Relaxed structures from a DFT study of an O vacancy near the interface of SiO2 on Si(001)

They can include metastable forms and reference structures, such as a clean host or a free molecule. Learned potentials proposed many of the starting structures, and made any amorphous part.

A periodic cell (H6O85Si166, charge -2), relaxed in r2SCAN:
257
Lattice="12.1738 0 0 0 12.1738 0 -0.3008 0.1299 29.8115" pbc="T T T"
O 5.97 6.067 0.097
O 3.792 1.427 0.235
Si 2.451 8.94 0.362
Si 6.683 10.567 0.414
Si 2.247 0.935 0.546
O 10.806 10.179 0.498
Si 4.478 5.565 0.63
Si 11.741 7.642 0.629
Si 9.587 11.288 0.554
Si 5.263 1.968 0.734
Si 11.912 3.899 0.717
Si 7.451 6.636 0.669
Si 9.556 3.276 0.874
O 10.429 0.425 1.114
Si 2.343 10.982 1.661
Si 3.53 7.364 1.806
Si 7.184 8.683 1.81
Si 6.116 0.104 1.899
Si 11.046 9.416 1.945
Si 1.122 2.453 1.965
Si 8.424 4.976 2.018
Si 12.113 5.845 1.985
Si 4.814 3.778 2.098
Si 9.823 1.452 2.244
Si 4.187 11.594 3.131
Si 1.778 6.662 3.248
Si 5.363 8.031 3.192
Si 9.055 9.202 3.175
Si 0.59 10.419 3.207
Si 7.893 0.675 3.31
Si 2.921 3.169 3.328
Si 6.664 4.3 3.406
Si 10.249 5.583 3.38
Si 11.645 1.888 3.551
Si 3.553 1.238 4.56
Si 6.015 6.21 4.621
Si 1.172 8.56 4.57
Si 4.777 9.82 4.598
Si 8.462 10.986 4.611
Si 7.251 2.455 4.717
Si 2.378 4.952 4.728
Si 9.63 7.431 4.668
Si -0.019 12.138 4.727
Si 10.9 3.762 4.75
Si 1.8 0.634 6.029
Si 5.372 1.846 5.983
Si 4.23 5.554 6.027
Si 7.828 6.773 6.026
Si 11.509 8.001 5.979
Si 2.978 9.168 5.978
Si 6.625 10.392 5.976
Si 10.268 11.578 6.019
Si 9.066 3.091 6.065
Si 0.548 4.366 6.081
Si 6.006 0.036 7.355
Si 9.682 1.248 7.38
Si 1.159 2.485 7.372
Si 4.805 3.688 7.354
Si 8.436 4.932 7.388
Si -0.069 6.194 7.394
Si 3.599 7.37 7.383
Si 7.223 8.586 7.386
Si 10.889 9.781 7.396
Si 2.383 10.982 7.378
Si 7.837 0.655 8.72
Si 11.504 1.878 8.735
Si 2.985 3.098 8.728
Si 6.615 4.296 8.743
Si 10.276 5.543 8.737
Si 1.769 6.763 8.745
Si 0.544 10.412 8.743
Si 4.197 11.594 8.739
Si 5.418 7.96 8.763
Si 9.056 9.166 8.757
Si -0.062 0.071 10.106
Si 3.581 1.265 10.086
Si 7.246 2.478 10.101
Si 10.905 3.713 10.097
Si 2.386 4.921 10.098
Si 6.003 6.111 10.128
Si 9.646 7.325 10.126
Si 1.138 8.577 10.094
Si 4.804 9.785 10.113
Si 8.448 11.016 10.093
Si 5.408 1.864 11.443
Si 2.965 9.159 11.442
Si 10.273 11.642 11.45
Si 1.761 0.677 11.474
Si 9.073 3.118 11.46
Si 0.581 4.292 11.461
Si 4.182 5.514 11.514
Si 7.828 6.695 11.506
Si 11.49 7.941 11.451
Si 6.626 10.414 11.462
Si 6.009 0.067 12.83
Si 9.691 1.312 12.819
Si 4.818 3.655 12.848
Si -0.022 6.115 12.805
Si 7.199 8.564 12.789
Si 10.843 9.781 12.765
Si 2.346 10.98 12.769
Si 1.197 2.499 12.886
Si 8.457 4.878 12.916
Si 3.543 7.364 12.853
Si 9.002 9.211 14.122
Si 0.513 10.335 14.09
Si 4.152 11.568 14.136
Si 7.842 0.761 14.168
Si 11.508 1.916 14.212
Si 10.368 5.522 14.185
Si 5.384 7.993 14.169
Si 3.06 3.022 14.287
Si 6.591 4.237 14.283
Si 1.748 6.706 14.251
Si 9.733 7.412 15.437
Si 8.38 11.077 15.445
Si -0.089 12.164 15.418
Si 5.987 6.176 15.494
Si 3.6 1.112 15.637
Si 10.933 3.725 15.641
Si 2.51 4.898 15.607
Si 1.064 8.554 15.562
Si 4.786 9.796 15.557
Si 7.163 2.404 15.759
Si 7.955 6.605 16.657
Si 10.293 11.449 16.727
Si 1.781 0.111 16.816
Si 2.844 9.358 16.829
Si 6.451 10.938 16.791
Si 8.903 3.568 16.904
Si 0.689 4.329 16.939
Si 11.263 8.468 16.892
Si 5.547 1.06 17.01
Si 4.315 5.579 17.019
O 8.302 5.079 17.138
O 10.751 9.967 17.258
O 2.331 10.827 17.33
O 0.415 5.787 17.612
H 4.809 4.351 17.714
H 10.052 0.16 17.897
O 7.862 7.644 17.91
O 1.252 0.765 18.208
O 1.035 3.348 18.197
O 3.081 8.424 18.172
O 6.892 10.167 18.185
O 9.252 3.118 18.438
O 11.359 7.85 18.4
Si 4.155 7.297 18.666
Si 7.04 8.684 18.831
Si 11.722 6.35 18.857
O 10.38 5.478 18.993
O 5.549 8.073 18.961
Si 1.571 2.091 19.065
Si 4.601 1.351 19.209
O 3.187 2.189 19.226
Si 9.694 4.153 19.621
O 4.322 12.015 19.784
O 3.735 6.695 20.135
O 5.599 2.149 20.197
O 0.434 6.339 20.184
O 7.837 8.81 20.219
O 0.789 1.979 20.469
O 10.801 3.433 20.505
O 8.418 4.643 20.451
H 2.138 10.982 20.555
O 6.079 5.682 20.826
O 7.964 1.383 20.986
Si 3.458 11.382 21.035
O 10.573 0.873 21.055
H 2.407 7.916 21.147
Si 11.524 2.178 21.209
O 8.778 11.106 21.151
Si 4.717 6.337 21.406
Si 6.563 1.982 21.498
Si 7.286 4.887 21.558
Si 8.139 9.687 21.557
Si 9.117 0.436 21.664
Si 0.532 6.892 21.701
O 4.209 10.095 21.664
O 1.732 7.968 21.831
O 6.765 3.463 22.12
O 11.317 7.609 22.083
O 3.322 0.355 22.169
O 5.08 7.701 22.177
O 3.993 5.246 22.344
O 6.72 9.833 22.312
O 9.163 8.943 22.536
O 5.834 1.04 22.605
O 0.751 5.593 22.633
Si 5.24 9.259 22.581
O 11.747 2.592 22.744
O 7.778 5.789 22.807
O 3.889 2.682 23.139
O 9.012 0.629 23.231
Si 4.314 1.128 23.186
O 9.96 4.493 23.233
Si 10.377 8.183 23.258
Si 3.856 4.218 23.594
Si 10.939 3.377 23.923
Si 8.966 5.574 23.899
O 9.749 6.968 24.135
Si 1.019 5.227 24.182
O 11.26 9.122 24.237
O 4.961 9.406 24.174
O 2.437 4.48 24.301
O 11.215 0.253 24.445
O 4.201 0.445 24.651
O 5.028 4.475 24.687
Si 9.612 0.797 24.821
O 10.034 2.459 24.846
O -0.113 4.229 24.752
O 1.642 12.037 24.92
O 1.044 6.61 25.008
O 4.878 7.016 25.115
O 8.387 5.055 25.305
Si 5.448 8.496 25.433
O 7.071 8.526 25.561
Si 0.143 12.193 25.559
Si 3.029 12.269 25.722
Si 11.162 9.409 25.844
Si 4.967 5.59 25.865
O 9.572 9.461 26.112
O -0.223 10.757 26.288
Si 1.075 7.354 26.441
O 2.251 8.47 26.397
O 0.301 1.329 26.561
O 11.846 8.146 26.638
Si 8.069 9.253 26.631
O 3.268 10.967 26.648
O 2.897 1.364 26.733
Si 7.752 4.957 26.779
O 3.673 5.276 26.76
O 6.291 5.657 26.776
O 4.787 8.944 26.848
O 7.346 10.648 26.99
O 7.441 3.431 27.197
Si 3.277 9.445 27.178
Si 1.541 1.92 27.444
O 1.764 3.545 27.597
O 1.368 6.201 27.567
Si 2.469 5.009 27.797
O 8.733 5.728 27.827
O 7.023 0.934 27.915
O 8.183 8.33 27.953
Si 7.481 11.597 28.298
Si 7.216 2.442 28.451
Si 8.741 7.063 28.789
O 2.925 9.344 28.755
O 9.031 11.687 28.756
O 1.261 1.235 28.891
H -0.112 4.291 29.14
O 5.846 2.728 29.302
O 3.147 5.167 29.267
O 10.261 7.379 29.337
O 8.504 2.7 29.398
O 0.678 8.395 29.796
H 4.988 10.303 29.789

A periodic cell (H6O85Si166, charge +2), relaxed in r2SCAN:
257
Lattice="12.1738 0 0 0 12.1738 0 -0.3008 0.1299 29.8115" pbc="T T T"
O 5.959 6.066 0.084
O 3.796 1.383 0.216
Si 9.517 11.283 0.331
Si 2.469 8.925 0.411
O 10.596 10.119 0.499
Si 2.242 0.912 0.551
Si 4.471 5.55 0.637
Si 7.451 6.593 0.644
Si 11.743 7.656 0.63
Si 5.25 1.967 0.702
Si 11.897 3.882 0.707
Si 9.544 3.26 0.873
Si 7.314 10.659 0.971
O 10.134 0.361 1.102
Si 2.324 10.968 1.679
Si 3.502 7.323 1.837
Si 6.075 0.16 1.994
Si 1.106 2.433 1.955
Si 8.404 4.949 2.016
Si 12.096 5.839 1.967
Si 7.18 8.523 1.953
Si 10.989 9.404 1.967
Si 4.801 3.756 2.094
Si 9.727 1.449 2.284
Si 0.551 10.415 3.21
Si 4.145 11.559 3.176
Si 2.901 3.145 3.329
Si 1.746 6.629 3.269
Si 5.29 8.002 3.266
Si 9.056 9.126 3.316
Si 6.64 4.29 3.413
Si 10.239 5.553 3.373
Si 7.846 0.709 3.456
Si 11.615 1.835 3.524
Si 3.532 1.23 4.582
Si 1.134 8.539 4.571
Si 10.879 3.719 4.739
Si 2.353 4.92 4.742
Si 5.99 6.177 4.659
Si 4.745 9.807 4.652
Si 8.442 10.97 4.689
Si -0.045 12.118 4.748
Si 7.207 2.5 4.806
Si 9.639 7.343 4.75
Si 1.776 0.615 6.049
Si 5.329 1.838 6.031
Si 11.509 7.978 6.026
Si 2.93 9.152 6.002
Si 6.591 10.371 6.027
Si 9.064 3.085 6.103
Si 0.52 4.329 6.087
Si 4.193 5.532 6.054
Si 7.795 6.744 6.069
Si 10.263 11.563 6.067
Si 9.661 1.235 7.417
Si 1.133 2.463 7.393
Si 4.771 3.679 7.395
Si 8.42 4.914 7.434
Si 12.089 6.154 7.42
Si 3.565 7.353 7.404
Si 7.199 8.563 7.426
Si 10.868 9.757 7.436
Si 2.352 10.966 7.404
Si 5.979 12.2 7.392
Si 7.813 0.641 8.751
Si 11.484 1.861 8.765
Si 2.95 3.084 8.757
Si 6.589 4.278 8.776
Si 10.259 5.529 8.773
Si 1.745 6.739 8.772
Si 5.384 7.941 8.789
Si 9.032 9.148 8.792
Si 0.52 10.395 8.776
Si 4.167 11.574 8.765
Si -0.09 0.053 10.135
Si 3.552 1.248 10.105
Si 7.221 2.462 10.13
Si 10.883 3.695 10.126
Si 2.362 4.903 10.129
Si 1.113 8.556 10.119
Si 4.776 9.768 10.138
Si 8.419 11 10.12
Si 5.975 6.095 10.154
Si 9.622 7.31 10.159
Si 1.735 0.661 11.493
Si 5.379 1.844 11.462
Si 9.048 3.104 11.486
Si 0.556 4.28 11.488
Si 4.157 5.497 11.542
Si 7.799 6.681 11.532
Si 11.464 7.931 11.479
Si 2.939 9.142 11.466
Si 6.596 10.398 11.488
Si 10.242 11.627 11.474
Si 9.66 1.296 12.842
Si -0.046 6.104 12.826
Si 7.169 8.548 12.814
Si 10.811 9.77 12.79
Si 2.321 10.967 12.788
Si 1.173 2.482 12.902
Si 4.795 3.632 12.867
Si 8.43 4.865 12.938
Si 3.519 7.349 12.878
Si 5.976 12.226 12.853
Si 8.971 9.194 14.145
Si 0.484 10.334 14.102
Si 7.809 0.746 14.187
Si 11.483 1.901 14.222
Si 10.341 5.516 14.2
Si 5.356 7.977 14.198
Si 4.122 11.55 14.162
Si 3.035 3.003 14.3
Si 6.566 4.215 14.301
Si 1.719 6.699 14.27
Si -0.12 12.158 15.437
Si 5.956 6.148 15.51
Si 9.706 7.399 15.462
Si 8.339 11.061 15.461
Si 10.909 3.711 15.642
Si 2.488 4.881 15.61
Si 1.031 8.557 15.568
Si 4.748 9.779 15.588
Si 3.565 1.1 15.659
Si 7.141 2.389 15.784
Si 7.927 6.567 16.661
Si 10.251 11.45 16.73
Si 1.743 0.104 16.841
Si 6.418 10.917 16.817
Si 8.895 3.547 16.914
Si 0.66 4.329 16.928
Si 11.236 8.487 16.899
Si 2.795 9.36 16.851
Si 5.519 1.046 17.025
Si 4.279 5.555 17.032
O 8.297 5.055 17.185
O 10.707 9.975 17.281
O 2.291 10.827 17.373
O 0.389 5.799 17.583
H 4.765 4.338 17.751
H 10.006 0.172 17.894
O 7.81 7.605 17.915
O 1.222 0.778 18.244
O 0.983 3.377 18.233
O 3.013 8.413 18.191
O 6.862 10.143 18.218
O 11.374 7.887 18.418
O 9.289 3.125 18.468
Si 4.088 7.282 18.66
Si 11.741 6.386 18.835
Si 6.979 8.64 18.816
O 10.393 5.527 19.03
O 5.484 8.055 18.968
Si 1.56 2.119 19.052
Si 4.574 1.366 19.212
O 3.159 2.211 19.27
Si 9.665 4.222 19.602
O 4.308 12.049 19.844
O 3.669 6.699 20.15
O 5.555 2.184 20.222
O 0.476 6.353 20.155
O 7.773 8.714 20.226
O 8.395 4.692 20.449
O 0.751 2.024 20.491
O 10.731 3.507 20.596
H 2.127 11.011 20.64
O 10.513 0.835 20.78
O 6.037 5.707 20.774
O 7.946 1.466 20.994
Si 11.423 2.149 21.014
O 8.616 11.095 20.972
H 2.399 8.058 21.143
Si 3.467 11.387 21.083
Si 9.059 0.387 21.389
Si 4.676 6.342 21.383
Si 6.518 2.042 21.5
Si 7.237 4.94 21.516
Si 8.093 9.645 21.495
Si 0.569 6.933 21.649
O 4.229 10.085 21.673
O 1.72 8.048 21.825
O 6.755 3.515 22.127
O 11.324 7.576 22.067
O 5.049 7.677 22.205
O 3.366 0.31 22.279
O 4.022 5.209 22.335
O 6.74 9.778 22.357
O 9.256 9.086 22.451
O 5.894 1.063 22.641
O 0.827 5.635 22.598
Si 5.235 9.234 22.592
O 11.348 2.308 22.75
O 7.717 5.862 22.77
O 9.281 0.496 23.019
Si 4.379 1.104 23.248
O 3.922 2.649 23.2
O 9.91 4.598 23.235
Si 10.4 8.244 23.191
Si 3.922 4.201 23.591
Si 10.482 1.166 23.8
Si 10.906 3.577 23.915
Si 8.878 5.71 23.87
Si 1.14 5.3 24.133
O 9.684 7.081 24.087
O 11.304 9.14 24.2
O 4.971 9.401 24.195
O 11.517 0.128 24.348
O 2.499 4.486 24.302
O -0.022 4.24 24.625
O 4.328 0.437 24.733
O 5.082 4.468 24.696
O 10.158 2.414 24.785
O 1.124 6.639 25.011
O 1.808 11.879 25.04
O 4.802 7.003 25.1
O 8.378 5.118 25.276
Si 5.435 8.452 25.426
O 7.073 8.431 25.547
Si 0.323 12.092 25.627
Si 11.181 9.356 25.809
Si 3.19 12.234 25.823
Si 4.949 5.588 25.86
O 9.585 9.412 26.053
O 11.903 10.74 26.299
O 0.367 1.287 26.52
Si 1.132 7.365 26.462
O 2.274 8.519 26.488
Si 8.074 9.221 26.549
O 11.872 8.12 26.61
O 7.411 10.718 26.69
O 2.958 1.359 26.772
Si 7.744 5.088 26.762
O 3.678 5.226 26.765
O 6.272 5.742 26.767
O 3.445 10.975 26.801
O 4.851 8.888 26.88
O 7.486 3.564 27.217
Si 3.368 9.426 27.271
Si 1.588 1.903 27.46
O 1.755 3.527 27.591
O 1.387 6.191 27.566
O 7.117 1.055 27.661
O 8.739 5.909 27.744
Si 2.476 4.987 27.806
Si 7.547 11.722 27.919
O 8.153 8.502 27.995
Si 7.237 2.513 28.404
O 9.028 11.68 28.545
Si 8.73 7.184 28.782
O 1.259 1.194 28.878
O 3.054 9.319 28.855
H 6.584 11.098 29.015
H -0.161 4.255 29.115
O 5.846 2.639 29.234
O 3.146 5.14 29.273
O 10.25 7.468 29.321
O 8.509 2.651 29.381
O 0.674 8.44 29.799

A periodic cell (H6O85Si166, charge +2), relaxed in r2SCAN:
257
Lattice="12.1738 0 0 0 12.1738 0 -0.3008 0.1299 29.8115" pbc="T T T"
O 5.982 6.105 0.079
O 3.856 1.402 0.198
Si 2.466 8.969 0.375
O 10.468 10.184 0.403
Si 2.308 0.941 0.527
Si 7.173 10.619 0.501
Si 5.355 1.915 0.637
Si 4.501 5.564 0.594
Si 7.469 6.678 0.623
Si 11.712 7.732 0.588
Si 11.94 3.954 0.7
Si 9.587 3.337 0.843
O 9.875 0.399 0.85
Si 2.36 11 1.693
Si 3.535 7.357 1.806
Si 6.163 0.076 1.883
Si 1.148 2.472 1.926
Si 7.217 8.659 1.871
Si 10.911 9.517 1.857
Si 4.872 3.744 2.026
Si 8.437 5.016 1.983
Si 12.111 5.918 1.96
Si 9.686 1.412 2.125
Si 0.534 10.438 3.136
Si 4.224 11.571 3.12
Si 1.781 6.666 3.231
Si 5.353 8.045 3.195
Si 2.968 3.156 3.276
Si 9.057 9.134 3.273
Si 7.851 0.698 3.382
Si 11.597 1.792 3.391
Si 6.681 4.31 3.369
Si 10.263 5.578 3.356
Si 3.59 1.236 4.544
Si 1.145 8.574 4.533
Si 6.015 6.204 4.61
Si 4.782 9.82 4.621
Si 7.246 2.494 4.746
Si 10.895 3.689 4.661
Si 2.386 4.93 4.696
Si 9.668 7.38 4.721
Si 8.473 10.985 4.651
Si -0.025 12.137 4.699
Si 1.809 0.625 5.992
Si 5.373 1.856 5.995
Si 0.543 4.314 6.017
Si 4.226 5.548 6.01
Si 7.825 6.759 6.029
Si 11.536 7.988 5.996
Si 2.954 9.177 5.957
Si 6.626 10.387 5.993
Si 10.289 11.577 6.029
Si 9.09 3.087 6.055
Si 6.014 0.041 7.368
Si 9.692 1.247 7.39
Si 1.167 2.466 7.354
Si 4.802 3.692 7.365
Si 8.45 4.921 7.392
Si -0.058 6.147 7.371
Si 3.587 7.368 7.366
Si 7.227 8.576 7.399
Si 10.903 9.773 7.407
Si 2.383 10.986 7.373
Si 7.844 0.654 8.728
Si 11.518 1.869 8.733
Si 2.984 3.086 8.726
Si 6.627 4.287 8.744
Si 10.293 5.53 8.735
Si 1.773 6.732 8.732
Si 0.552 10.407 8.749
Si 4.195 11.591 8.739
Si 5.411 7.95 8.759
Si 9.064 9.159 8.762
Si -0.054 0.064 10.113
Si 3.584 1.257 10.095
Si 7.251 2.474 10.112
Si 10.917 3.701 10.101
Si 2.389 4.903 10.103
Si 6.006 6.102 10.127
Si 9.656 7.315 10.123
Si 1.146 8.555 10.083
Si 4.804 9.779 10.114
Si 8.455 11.011 10.098
Si 2.964 9.14 11.45
Si 1.761 0.667 11.482
Si 5.413 1.858 11.45
Si 9.086 3.107 11.464
Si 0.591 4.279 11.472
Si 4.194 5.495 11.519
Si 7.84 6.685 11.508
Si 11.499 7.933 11.455
Si 6.625 10.412 11.466
Si 10.273 11.64 11.456
Si 6.014 0.065 12.842
Si 9.694 1.304 12.832
Si -0.013 6.108 12.805
Si 7.203 8.556 12.782
Si 10.85 9.776 12.76
Si 2.347 10.966 12.775
Si 1.204 2.485 12.9
Si 4.822 3.643 12.863
Si 8.467 4.866 12.917
Si 3.552 7.341 12.857
Si 9.006 9.209 14.13
Si 0.504 10.328 14.11
Si 4.147 11.563 14.146
Si 7.845 0.758 14.185
Si 11.512 1.904 14.222
Si 10.387 5.506 14.201
Si 5.398 7.98 14.184
Si 3.065 3.013 14.304
Si 6.611 4.222 14.29
Si 1.755 6.682 14.274
Si 9.737 7.403 15.426
Si -0.095 12.157 15.442
Si 6.003 6.155 15.494
Si 8.376 11.065 15.455
Si 2.52 4.879 15.637
Si 1.056 8.536 15.561
Si 4.786 9.791 15.552
Si 3.597 1.106 15.654
Si 10.957 3.709 15.657
Si 7.171 2.402 15.785
Si 7.97 6.593 16.687
Si 1.772 0.116 16.85
Si 2.838 9.356 16.838
Si 6.442 10.94 16.813
Si 10.288 11.429 16.755
Si 8.933 3.558 16.926
Si 11.254 8.441 16.932
Si 5.538 1.067 17.038
Si 0.704 4.301 16.998
Si 4.336 5.577 17.032
O 8.354 5.08 17.165
O 10.756 9.945 17.271
O 2.326 10.823 17.33
O 0.407 5.764 17.644
H 4.824 4.344 17.723
H 10.042 0.132 17.929
O 7.856 7.641 17.921
O 3.082 8.422 18.163
O 6.894 10.165 18.195
O 1.254 0.754 18.253
O 1.032 3.333 18.272
O 9.307 3.092 18.446
O 11.327 7.805 18.426
Si 4.153 7.297 18.675
Si 7.036 8.683 18.849
Si 11.752 6.326 18.917
O 5.543 8.083 18.981
Si 1.552 2.066 19.144
O 10.447 5.416 19.138
Si 4.599 1.339 19.256
O 3.169 2.155 19.334
Si 9.681 4.098 19.679
O 4.339 11.985 19.793
O 3.703 6.66 20.098
O 5.645 2.1 20.228
O 0.531 6.383 20.201
O 7.857 8.819 20.225
O 8.34 4.589 20.401
O 0.723 1.932 20.533
O 10.684 3.319 20.64
H 2.13 10.98 20.551
O 6.014 5.691 20.822
Si 3.46 11.362 21.032
O 8.015 1.462 21.21
Si 11.491 2.119 21.335
O 8.676 11.124 21.269
O 10.56 0.785 21.352
Si 4.629 6.32 21.397
Si 7.238 4.912 21.521
Si 6.549 2.022 21.576
H 2.107 8.526 21.555
Si 8.107 9.652 21.595
Si 0.569 6.886 21.737
O 4.157 10.046 21.667
Si 9.059 0.4 21.849
O 11.372 7.716 21.969
O 1.883 7.758 22.085
O 3.33 0.33 22.17
O 6.701 3.521 22.164
O 5.005 7.655 22.217
O 3.905 5.202 22.309
O 6.683 9.745 22.335
O 9.179 8.961 22.569
Si 5.187 9.21 22.592
O 5.837 1.052 22.671
O 0.599 5.589 22.698
O 7.823 5.859 22.699
O 11.73 2.548 22.879
Si 4.3 1.109 23.2
O 3.867 2.655 23.164
Si 10.442 8.195 23.194
O 9.861 4.387 23.291
O 8.879 0.477 23.473
Si 3.795 4.201 23.574
Si 8.955 5.614 23.827
Si 10.905 3.379 24.005
O 9.873 6.924 24.029
Si 0.971 5.207 24.221
O 11.351 9.086 24.21
O 4.929 9.437 24.183
O 2.354 4.398 24.269
O 4.177 0.402 24.655
O 4.959 4.527 24.664
O 11.098 12.278 24.652
O -0.19 4.251 24.845
Si 9.653 0.822 24.865
O 1.596 12.015 24.919
O 10.011 2.414 24.963
O 1.115 6.565 25.07
O 4.754 7.079 25.117
O 8.284 5.218 25.229
Si 5.4 8.525 25.441
O 7.028 8.529 25.603
Si 0.157 12.093 25.662
Si 3 12.252 25.711
Si 4.871 5.642 25.834
Si 11.208 9.307 25.818
O 9.607 9.367 26.015
O -0.186 10.644 26.348
Si 1.087 7.301 26.5
O 2.237 8.441 26.525
Si 8.085 9.341 26.535
O 0.26 1.258 26.618
O 11.832 8.054 26.648
O 7.593 10.888 26.573
O 2.862 1.369 26.695
Si 7.683 5.192 26.709
O 3.596 5.266 26.736
O 3.187 10.972 26.675
O 6.186 5.791 26.755
O 4.788 9.008 26.867
Si 8.482 12.223 26.892
O 7.456 3.674 27.176
Si 3.274 9.461 27.222
Si 1.529 1.896 27.449
O 7.467 1.146 27.528
O 1.727 3.513 27.63
O 8.677 6.035 27.68
O 1.328 6.164 27.652
Si 2.441 4.978 27.81
O 8.16 8.647 28.009
O 9.434 11.79 28.168
Si 7.364 2.552 28.309
Si 8.707 7.285 28.729
O 3.011 9.407 28.827
O 1.289 1.184 28.892
H -0.13 4.315 29.105
H 6.022 10.531 29.113
O 5.972 2.511 29.168
O 8.616 2.859 29.282
O 3.172 5.129 29.261
O 10.241 7.5 29.29
Si 9.123 11.458 29.735
O 0.667 8.491 29.802
